Crystal record: CrAu7 (P4/mmm)

This crystal was derived from CrNi7 (P4/mmm; itself a constructed crystal) by replacing Ni by Au.

How was it computed?
The geometry is from PBEsol (VASP, 500 eV cutoff) under symmetry constraints. Values from the machine-learned potential PET-OMat-S and r2SCAN (VASP) follow a separate relaxation.

Computing times, on virtual CPUs of a shared Intel Xeon server
Method | k-points | One run
PBEsol (VASP) | 7×7×10 | not given
r2SCAN (VASP) | 7×7×10 | not given
HLE17 (VASP) | 7×7×10 | not given
PET-OMat-S | n/a | under 1 s on 1 CPU
PBEsol+DMFT (w2dynamics) | 8×6×6 | 8.7 min on 8 CPUs
One run is the wall time to compute the 8-atom cell from scratch, at fixed geometry with those k-points, plus any analysis of its bands, orbitals and charges, which differs between methods. DMFT's k-points and times are for primitive cells, which can have fewer atoms, and one run covers its bands and all the iterations of its loop.

The density of states is a broadened average over interpolated bands, and can be 20% or more from the value at the Fermi level itself. The spins were started parallel, and another order may lie lower.

Where are the atoms?
The crystal is tetragonal, P4/mmm (No. 123), with a = 5.757 Å, c = 4.037 Å. Its sites are Cr 1a (0, 0, 0); Au 1c (1/2, 1/2, 0), 2f (0, 1/2, 0), 4k (0.245, 0.245, 1/2).

What does the calculation predict?
Property | PBEsol | PET-OMat-S | r2SCAN
Formation energy (eV/atom) | 0.040 | 0.009 | −0.046
Spin moment per atom (μB) | 0.54 | n/a | 0.56
Volume per atom (Å³) | 16.73 | 17.62 | 17.34
Bulk modulus (GPa) | n/a | 120 | n/a
Density of states at E_F (states/eV per atom) | 0.32 | n/a | 0.27

It has no band gap in PBEsol, and the states at the Fermi level are mainly Au d and Cr d. Dynamical mean-field theory (PBEsol+DMFT in w2dynamics; U = 4.5 eV and J = 0.7 eV on Cr d) describes the paramagnet at 600 K. Such results depend on U and J. The paramagnet is a metal whose carriers scatter off the localised d electrons of Cr, so no mass enhancement is given. It has unscreened d moments of up to 4.4 μB.

What is known of its stability?
At 0 K, PET-OMat-S finds no imaginary vibration in a supercell of 64 atoms. In PBEsol it is unstable against its elements.